Relaxed structures from a DFT study of randomly placed Ni vacancies in Ni3Si (Pm-3m); 5.8 per 100 lattice sites, or 8% of the Ni sites

They can include metastable forms, forms that only their symmetry keeps from distorting, and reference structures, such as a clean host or a free molecule. Many lattices were held, and may come from another functional. Learned potentials proposed many of the starting structures, and made any amorphous part.

A periodic cell (144 Ni and 52 Si atoms), relaxed in PBEsol with the lattice free:
196
Lattice="-0.0034 -10.3599 -6.873 -0.0016 -6.9062 10.3088 -13.6885 -0.0041 -0.0006" pbc="T T T"
Ni -12.056 -10.367 -5.153
Ni -5.044 -10.406 -5.184
Ni -1.741 -10.401 -5.174
Ni -10.314 -8.673 -5.176
Ni -6.843 -8.657 -5.164
Ni -3.377 -8.63 -5.171
Ni -8.557 -10.414 -5.101
Ni -5.077 -12.094 -3.458
Si -6.837 -10.387 -3.458
Ni -5.13 -8.657 -3.465
Ni -1.633 -8.67 -3.482
Ni -12.041 -8.625 -3.453
Ni -8.572 -8.64 -3.466
Si -13.688 -6.956 -3.472
Si -10.276 -6.955 -3.498
Si -6.859 -6.894 -3.487
Si -3.407 -6.914 -3.475
Ni -11.984 -12.102 -3.417
Ni -1.806 -12.099 -3.448
Si -10.281 -10.371 -3.442
Si -3.423 -10.36 -3.444
Si -0.016 -10.4 -3.428
Ni -10.398 -5.27 -1.881
Ni -10.207 -12.118 -1.769
Ni -6.88 -12.05 -1.779
Ni -8.584 -10.359 -1.757
Ni -6.854 -8.637 -1.751
Ni -8.574 -6.897 -1.755
Ni -5.135 -6.909 -1.76
Ni -13.569 -5.303 -1.832
Ni -5.128 -3.439 -1.809
Ni -5.255 -13.821 -1.702
Ni -1.735 -13.807 -1.706
Ni -3.462 -12.099 -1.68
Ni -0.014 -12.094 -1.701
Ni -5.14 -10.364 -1.708
Ni -1.722 -10.366 -1.713
Ni -11.96 -10.349 -1.716
Ni -13.662 -8.593 -1.712
Ni -10.31 -8.562 -1.737
Ni -3.419 -8.637 -1.74
Ni -1.705 -6.917 -1.749
Ni -6.85 -5.173 -1.725
Ni -3.413 -5.179 -1.746
Ni -8.605 -3.479 -1.74
Ni -1.579 -3.466 -1.728
Ni -12.062 -3.448 -1.74
Si -3.407 -3.459 -0.064
Ni -5.052 -1.744 -0.053
Si -13.686 -13.817 0.001
Si -10.238 -13.814 -0.005
Si -3.475 -13.793 0.015
Ni -11.948 -12.092 -0.011
Ni -8.509 -12.084 0.038
Ni -1.756 -12.078 0.033
Si -13.687 -10.354 -0.001
Si -10.247 -10.368 0.007
Si -6.862 -10.362 0.013
Si -3.45 -10.367 0.026
Ni -5.15 -8.667 -0.003
Ni -11.968 -8.609 -0.009
Ni -8.549 -8.627 -0.012
Ni -1.725 -8.634 0.002
Si -13.663 -6.908 -0.024
Si -10.287 -6.894 -0.029
Si -6.842 -6.908 -0.026
Si -3.437 -6.925 -0.005
Ni -11.963 -5.192 -0.033
Ni -8.616 -5.179 -0.034
Ni -5.116 -5.185 -0.026
Ni -1.686 -5.197 -0.025
Si -10.293 -3.453 -0.012
Si -0.002 -3.475 0.023
Si -6.832 -3.443 -0.019
Ni -8.562 -1.751 0.017
Ni -12.056 -1.742 -0.008
Ni -1.713 -1.748 -0.03
Si -10.292 -0.029 0.013
Si -6.83 -0.042 -0.005
Si -0.019 -0.027 0.011
Si -6.841 -13.779 0.077
Ni -5.198 -12.039 0.075
Ni -6.843 -15.553 1.743
Ni -3.417 -15.558 1.74
Ni -10.278 -15.54 1.743
Ni -0.008 -15.508 1.687
Ni -11.961 -13.813 1.721
Ni -1.764 -13.785 1.738
Ni -13.68 -12.092 1.707
Ni -11.973 -10.359 1.726
Ni -1.711 -10.347 1.741
Ni -6.813 -8.706 1.726
Ni -3.475 -8.701 1.725
Ni -13.688 -8.626 1.727
Ni -10.249 -8.632 1.708
Ni -11.966 -6.89 1.692
Ni -8.537 -6.902 1.71
Ni -5.159 -6.938 1.727
Ni -1.72 -6.913 1.718
Ni -10.25 -5.169 1.742
Ni -6.84 -5.159 1.662
Ni -3.441 -5.212 1.718
Ni -0.007 -5.168 1.729
Ni -11.97 -3.465 1.738
Ni -5.051 -3.428 1.691
Ni -1.813 -3.442 1.701
Ni -0.051 -1.762 1.734
Ni -6.802 -1.732 1.722
Ni -8.544 -13.767 1.806
Ni -5.114 -13.786 1.771
Ni -10.246 -12.084 1.768
Ni -8.546 -10.383 1.791
Ni -8.55 -3.428 1.762
Ni -10.264 -1.742 1.774
Ni -3.534 -11.966 1.853
Ni -6.767 -12.01 1.996
Ni -8.569 -15.573 3.446
Ni -5.12 -15.569 3.437
Si -6.829 -13.869 3.431
Si -13.685 -13.786 3.428
Si -3.412 -13.82 3.446
Ni -1.684 -12.063 3.449
Si -10.276 -10.362 3.444
Ni -11.951 -8.559 3.432
Si -13.681 -6.896 3.444
Si -10.244 -6.877 3.445
Si -6.837 -6.931 3.441
Ni -1.732 -5.173 3.444
Si -0.02 -3.456 3.445
Si -6.842 -3.404 3.398
Ni -12.082 -15.544 3.474
Ni -1.619 -15.546 3.467
Si -10.301 -13.806 3.457
Ni -11.975 -12.079 3.474
Si -13.671 -10.338 3.455
Si -6.839 -10.264 3.488
Si -3.424 -10.304 3.493
Ni -5.123 -8.651 3.487
Ni -8.559 -8.607 3.459
Ni -1.749 -8.61 3.459
Si -3.458 -6.9 3.454
Ni -11.968 -5.24 3.475
Ni -8.447 -5.175 3.462
Ni -5.231 -5.172 3.456
Si -10.225 -3.478 3.468
Si -3.458 -3.474 3.457
Ni -6.859 -12.084 4.895
Ni -8.59 -13.793 5.068
Ni -5.138 -13.807 5.103
Ni -1.643 -13.824 5.144
Ni -3.441 -12.092 5.071
Ni -8.608 -10.369 5.108
Ni -13.653 -8.557 5.12
Ni -8.445 -3.47 5.148
Ni -12.025 -13.826 5.199
Ni -13.633 -12.069 5.232
Ni -10.331 -12.075 5.229
Ni -5.131 -10.377 5.151
Ni -11.962 -10.3 5.177
Ni -1.702 -10.341 5.17
Ni -10.303 -8.518 5.163
Ni -8.458 -6.869 5.186
Ni -5.205 -6.886 5.212
Ni -1.742 -6.893 5.173
Ni -13.682 -5.217 5.163
Ni -10.217 -5.224 5.161
Ni -3.488 -5.161 5.159
Ni -11.961 -3.492 5.161
Ni -6.82 -8.656 5.253
Ni -3.464 -8.623 5.301
Ni -8.532 -12.092 6.808
Ni -5.16 -12.097 6.807
Si -6.86 -10.396 6.838
Ni -11.949 -5.241 6.847
Ni -1.705 -12.089 6.855
Si -13.644 -10.368 6.854
Si -3.404 -10.387 6.868
Si -10.317 -10.343 6.883
Ni -12.042 -8.584 6.889
Ni -8.598 -8.643 6.876
Ni -1.579 -8.634 6.901
Si -13.676 -6.881 6.852
Si -10.269 -6.899 6.888
Si -6.846 -6.91 6.901
Si -3.425 -6.881 6.885
Ni -8.502 -5.155 6.892
Ni -5.194 -5.169 6.874
Ni -1.74 -5.159 6.877
Ni -6.837 -8.661 8.526
Ni -3.38 -8.654 8.479
Ni -5.124 -6.951 8.527
Ni -10.32 -8.639 8.608
Ni -12.048 -6.922 8.613
Ni -8.568 -6.924 8.598
Ni -1.644 -6.922 8.594
Si -3.393 -6.937 10.279

A periodic cell (144 Ni and 52 Si atoms), relaxed in PBEsol with the lattice free:
196
Lattice="-10.2822 -6.885 -3.4388 -6.8546 3.4392 10.3223 -3.4261 10.3292 -6.8847" pbc="T T T"
Ni -11.956 3.458 -8.601
Ni -10.299 5.218 -8.624
Ni -12.002 1.718 -6.898
Si -13.7 3.436 -6.882
Si -10.288 3.458 -6.896
Ni -8.582 5.166 -6.888
Ni -11.996 5.258 -6.89
Si -10.297 6.831 -6.892
Si -6.88 6.908 -6.894
Ni -5.169 8.632 -6.903
Ni -10.251 1.725 -5.255
Ni -10.262 -1.741 -5.192
Ni -11.975 -0.014 -5.162
Ni -8.577 0.024 -5.237
Ni -13.709 1.666 -5.158
Ni -15.419 3.398 -5.163
Ni -11.974 3.462 -5.167
Ni -8.59 3.455 -5.213
Ni -13.676 5.185 -5.157
Ni -6.87 5.18 -5.152
Ni -8.59 6.907 -5.17
Ni -5.151 6.902 -5.183
Ni -6.877 8.635 -5.166
Ni -3.421 8.621 -5.191
Ni -5.137 10.337 -5.176
Ni -17.121 5.156 -5.143
Ni -10.319 5.238 -5.149
Si -6.923 -0.004 -3.509
Ni -15.416 1.659 -3.458
Ni -8.534 1.746 -3.472
Si -13.694 3.421 -3.451
Si -6.892 3.465 -3.476
Si -3.421 6.881 -3.451
Ni -8.634 8.61 -3.459
Si -10.242 -3.456 -3.441
Ni -8.578 -1.753 -3.435
Ni -11.915 -1.724 -3.418
Si -13.692 -0.01 -3.446
Si -10.227 0.002 -3.438
Ni -11.95 1.711 -3.446
Si -10.269 3.442 -3.442
Si -3.452 3.458 -3.428
Ni -15.402 5.153 -3.447
Ni -11.993 5.187 -3.437
Ni -8.591 5.181 -3.433
Ni -5.143 5.24 -3.418
Si -13.682 6.887 -3.446
Si -10.342 6.909 -3.433
Si -6.866 6.906 -3.445
Ni -5.132 8.557 -3.434
Si -6.863 10.305 -3.44
Ni -5.347 0.072 -1.809
Ni -3.515 1.718 -1.78
Ni -5.253 3.426 -1.804
Ni -10.241 -5.132 -1.746
Ni -11.972 -3.449 -1.731
Ni -5.158 -3.429 -1.725
Ni -13.686 -1.719 -1.745
Ni -15.41 0.001 -1.712
Ni -11.915 -0.016 -1.714
Ni -8.456 0.035 -1.731
Ni -13.68 1.694 -1.721
Ni -10.212 1.739 -1.716
Ni -15.4 3.428 -1.717
Ni -11.994 3.425 -1.702
Ni -8.446 3.422 -1.711
Ni -1.72 3.444 -1.711
Ni -17.116 5.144 -1.735
Ni -10.282 5.129 -1.701
Ni -13.714 5.165 -1.72
Ni -3.438 5.194 -1.707
Ni -6.841 5.273 -1.721
Ni -15.428 6.922 -1.739
Ni -12.043 6.899 -1.71
Ni -8.624 6.908 -1.714
Ni -6.848 8.538 -1.726
Ni -10.336 8.63 -1.697
Ni -8.574 10.31 -1.716
Ni -10.109 -1.808 -1.579
Ni -7.005 -1.844 -1.614
Ni -11.997 -5.187 -0.002
Si -10.28 -3.52 -0.011
Si -13.691 -3.448 -0.002
Ni -11.966 -1.734 -0.008
Ni -5.187 -1.692 -0.021
Si -13.677 -0.003 0.01
Si -10.196 0.009 -0.008
Si -6.904 -0.022 0.024
Si -3.481 0.029 -0.03
Ni -11.948 1.701 0.013
Ni -8.499 1.71 0.026
Ni -5.241 1.721 -0.039
Ni -1.718 1.726 -0.022
Ni -15.396 1.767 0.031
Si -17.11 3.447 0.013
Si -13.708 3.437 0.022
Si -10.251 3.433 0.013
Si -3.468 3.429 -0.034
Si -6.845 3.465 0.015
Ni -15.415 5.137 0.028
Ni -18.8 5.178 0.012
Ni -12.028 5.16 0.018
Ni -8.564 5.183 0.009
Ni -5.144 5.201 -0.028
Si -17.098 6.883 -0.003
Si -13.748 6.888 -0.007
Si -10.303 6.899 0.016
Si -6.863 6.902 0.02
Ni -15.426 8.604 -0.035
Ni -12.079 8.605 -0.016
Ni -8.575 8.612 0.044
Si -10.299 10.323 0.012
Si -6.847 10.301 0.005
Ni -8.579 12.033 -0.006
Ni -10.112 -1.824 1.555
Ni -7.011 -1.831 1.612
Ni -11.954 -3.445 1.72
Ni -13.668 -1.716 1.741
Ni -15.404 0.021 1.723
Ni -11.904 -0.027 1.716
Ni -5.214 -0.01 1.714
Ni -13.684 1.744 1.72
Ni -3.444 1.708 1.694
Ni -17.126 1.767 1.673
Ni -18.848 3.418 1.662
Ni -11.981 3.444 1.735
Ni -5.142 3.441 1.721
Ni -10.29 5.188 1.723
Ni -6.846 5.178 1.725
Ni -12.047 6.868 1.722
Ni -13.735 8.609 1.716
Ni -12.021 10.34 1.713
Ni -10.273 12.058 1.727
Ni -8.567 0.006 1.775
Ni -10.228 1.732 1.805
Ni -6.892 1.733 1.816
Ni -8.567 3.449 1.756
Ni -17.038 5.065 1.811
Ni -13.808 5.067 1.823
Ni -15.434 6.854 1.759
Ni -8.569 6.921 1.798
Ni -10.296 8.601 1.769
Ni -6.859 8.612 1.786
Ni -8.574 10.302 1.791
Ni -11.871 -1.724 3.437
Si -17.118 0.007 3.426
Si -13.676 -0.034 3.44
Ni -5.123 1.703 3.448
Ni -15.403 1.775 3.388
Si -17.156 3.397 3.438
Ni -5.118 5.162 3.445
Si -13.729 6.869 3.443
Ni -12.023 8.592 3.445
Si -10.286 10.324 3.437
Si -13.677 -3.419 3.45
Ni -15.369 -1.722 3.451
Ni -8.648 -1.738 3.459
Si -10.26 -0.001 3.466
Si -6.896 -0.017 3.453
Ni -11.987 1.704 3.451
Si -13.687 3.417 3.465
Si -6.864 3.443 3.455
Si -10.278 3.451 3.465
Ni -12.003 5.165 3.478
Ni -8.575 5.16 3.451
Si -10.304 6.887 3.457
Si -6.841 6.9 3.452
Ni -15.339 -3.427 5.149
Ni -8.634 0.001 5.144
Ni -13.712 1.712 5.147
Ni -10.286 1.728 5.139
Ni -6.889 1.714 5.096
Ni -8.579 3.437 5.145
Ni -13.733 5.175 5.135
Ni -8.565 6.922 5.093
Ni -10.282 8.603 5.112
Ni -17.097 -1.724 5.152
Ni -15.353 -0.029 5.154
Ni -12.003 -0.05 5.155
Ni -5.129 3.438 5.164
Ni -12.009 3.471 5.24
Ni -10.307 5.18 5.219
Ni -6.846 5.171 5.161
Ni -12.018 6.871 5.248
Ni -8.582 8.587 6.847
Si -17.119 -3.435 6.868
Ni -15.362 -1.714 6.859
Si -13.718 -0.017 6.87
Si -10.312 0.003 6.866
Ni -12.065 1.716 6.9
Ni -8.57 1.724 6.864
Si -6.848 3.443 6.877
Si -10.308 3.45 6.886
Ni -8.572 5.196 6.88
Ni -10.325 1.773 8.579
Ni -8.576 3.464 8.584

A periodic cell (144 Ni and 52 Si atoms), relaxed in PBEsol with the lattice free:
196
Lattice="-3.4302 10.3742 0.0031 0.0046 -0.0026 -13.6956 -13.7148 -3.4561 0.0039" pbc="T T T"
Ni -8.551 -1.732 -13.683
Si -10.275 -0.01 -13.685
Si -6.816 -0.001 -13.673
Si -3.429 -0.015 -13.678
Ni -8.544 1.724 -13.686
Ni -5.057 1.72 -13.687
Si -6.83 3.443 -13.686
Si -3.422 3.465 -13.669
Ni -5.133 5.191 -13.675
Si -6.86 6.91 -13.687
Ni -8.507 8.635 -13.664
Ni -5.2 8.652 -13.679
Ni -13.705 -1.742 -11.973
Ni -8.565 -0.012 -11.952
Ni -5.06 -0.037 -11.953
Ni -1.764 -0.029 -11.961
Ni -13.711 1.744 -11.994
Ni -10.299 1.714 -11.984
Ni -6.833 1.719 -11.959
Ni -15.426 3.486 -11.984
Ni -12.003 3.47 -12.011
Ni -8.584 3.454 -11.968
Ni -1.699 3.464 -11.956
Ni -13.709 5.202 -12.012
Ni -10.288 5.2 -11.972
Ni -6.857 5.171 -11.957
Ni -3.415 5.209 -11.953
Ni -15.441 6.918 -11.97
Ni -11.991 6.919 -11.975
Ni -8.506 6.932 -11.957
Ni -5.204 6.938 -11.964
Ni -3.459 8.639 -11.979
Ni -10.304 -1.735 -11.947
Ni -12.002 -0.016 -11.938
Ni -3.403 1.734 -11.919
Ni -5.121 3.465 -11.948
Ni -10.244 8.639 -11.946
Si -13.683 0.002 -10.298
Ni -8.593 1.722 -10.261
Si -10.322 3.435 -10.253
Si -13.717 3.492 -10.267
Ni -12.018 5.161 -10.25
Ni -15.418 5.25 -10.252
Si -13.703 6.908 -10.26
Si -3.45 10.338 -10.274
Ni -8.631 -1.732 -10.221
Si -10.34 -0.006 -10.208
Si -6.83 -0.041 -10.246
Si -3.414 -0.019 -10.227
Ni -5.129 1.717 -10.243
Ni -1.606 1.723 -10.222
Ni -15.352 1.758 -10.222
Ni -12.054 1.762 -10.233
Si -6.848 3.467 -10.247
Si -3.39 3.486 -10.226
Ni -8.58 5.194 -10.234
Ni -5.124 5.214 -10.216
Si -10.282 6.941 -10.23
Si -6.86 6.897 -10.207
Si -3.409 6.927 -10.236
Ni -8.502 8.626 -10.21
Ni -5.218 8.62 -10.242
Ni -12.003 -1.8 -10.105
Ni -8.617 -0.007 -8.566
Ni -1.659 -0.002 -8.554
Ni -6.85 1.722 -8.576
Ni -3.366 1.745 -8.577
Ni -8.594 3.441 -8.566
Ni -1.484 3.47 -8.565
Ni -3.373 8.697 -8.556
Ni -6.858 -1.724 -8.454
Ni -5.125 -0.016 -8.488
Ni -12.233 0.112 -8.463
Ni -10.372 1.705 -8.495
Ni -15.346 3.498 -8.528
Ni -5.109 3.496 -8.518
Ni -10.336 5.144 -8.543
Ni -6.837 5.181 -8.46
Ni -3.374 5.199 -8.481
Ni -13.748 5.28 -8.522
Ni -12.031 6.924 -8.538
Ni -8.595 6.916 -8.463
Ni -5.115 6.891 -8.463
Ni -12.144 3.385 -8.435
Ni -6.877 8.622 -8.422
Ni -11.981 -1.836 -7.001
Ni -8.695 -1.722 -6.889
Si -10.33 -0.029 -6.923
Si -6.859 0.03 -6.86
Si -3.406 0.031 -6.857
Ni -15.342 1.746 -6.864
Ni -8.579 1.724 -6.86
Ni -1.638 1.714 -6.89
Ni -5.124 1.796 -6.852
Si -6.866 3.404 -6.885
Si -3.359 3.426 -6.914
Si -13.743 -0.015 -6.792
Si -13.762 3.523 -6.75
Si -10.326 3.453 -6.834
Ni -8.615 5.147 -6.828
Ni -12.038 5.175 -6.77
Ni -15.414 5.259 -6.775
Si -13.7 6.885 -6.784
Si -10.329 6.873 -6.832
Si -6.843 6.881 -6.829
Si -3.373 6.946 -6.833
Ni -5.077 8.647 -6.825
Si -3.421 10.352 -6.827
Ni -12.005 -0.003 -5.282
Ni -6.744 5.067 -5.277
Ni -3.522 5.1 -5.285
Ni -10.251 8.643 -5.282
Ni -6.893 8.65 -5.258
Ni -13.7 -1.735 -5.157
Ni -8.556 0.008 -5.17
Ni -5.142 0.029 -5.211
Ni -13.689 1.728 -5.168
Ni -10.318 1.703 -5.219
Ni -3.443 1.791 -5.167
Ni -1.721 3.455 -5.154
Ni -8.556 6.899 -5.2
Ni -5.136 6.886 -5.184
Ni -10.31 -1.707 -5.147
Ni -1.718 0.011 -5.14
Ni -6.813 1.806 -5.134
Ni -12.004 3.438 -5.126
Ni -8.584 3.443 -5.132
Ni -15.457 3.46 -5.073
Ni -15.428 6.928 -5.067
Ni -12.007 6.921 -5.087
Ni -10.325 5.184 -5.02
Ni -3.396 8.651 -5.027
Ni -13.723 5.187 -4.87
Ni -8.53 -1.694 -3.451
Si -6.817 0.013 -3.455
Si -3.451 -0.005 -3.471
Ni -11.992 1.678 -3.458
Si -3.463 3.477 -3.466
Ni -5.151 5.146 -3.472
Ni -8.484 5.178 -3.463
Ni -1.762 5.163 -3.454
Si -10.26 6.948 -3.45
Si -6.848 6.909 -3.475
Ni -8.575 8.653 -3.492
Ni -12.021 -1.678 -3.421
Si -13.741 -0.008 -3.431
Si -10.279 0.004 -3.44
Si -0.034 0.031 -3.412
Ni -8.553 1.711 -3.433
Ni -1.797 1.736 -3.41
Ni -5.07 1.765 -3.429
Si -13.704 3.384 -3.428
Si -10.283 3.411 -3.442
Si -6.817 3.448 -3.427
Si -3.479 6.884 -3.442
Si -13.713 7 -3.418
Ni -5.19 8.65 -3.45
Ni -13.703 5.198 -1.959
Ni -15.439 3.494 -1.8
Ni -12.002 3.457 -1.776
Ni -10.302 5.174 -1.847
Ni -15.439 6.909 -1.777
Ni -11.977 6.922 -1.78
Ni -3.435 8.659 -1.795
Ni -13.767 -1.728 -1.705
Ni -10.274 -1.718 -1.714
Ni -6.82 -1.707 -1.711
Ni -12.015 0 -1.695
Ni -8.545 0.004 -1.706
Ni -5.064 0.024 -1.72
Ni -1.799 0.017 -1.716
Ni -13.738 1.723 -1.726
Ni -10.278 1.722 -1.711
Ni -6.802 1.724 -1.71
Ni -5.069 3.436 -1.708
Ni -1.797 3.44 -1.713
Ni -8.552 3.451 -1.725
Ni -6.836 5.185 -1.698
Ni -3.443 5.208 -1.714
Ni -8.581 6.907 -1.736
Ni -5.15 6.925 -1.716
Ni -6.876 8.624 -1.73
Si -13.725 3.49 -0.055
Ni -15.425 5.199 -0.062
Ni -12.007 5.206 -0.074
Ni -12.008 -1.734 -0.007
Si -13.742 -0.009 0.001
Ni -12.009 1.724 -0.006
Ni -1.792 1.724 -0.004
Si -10.292 3.471 -0.019
Ni -8.59 5.184 -0.008
Ni -1.726 5.202 -0.009
Si -13.715 6.911 -0.036
Si -10.273 6.911 -0.009
Si -3.441 6.945 -0.008
Si -3.458 10.359 -0.019
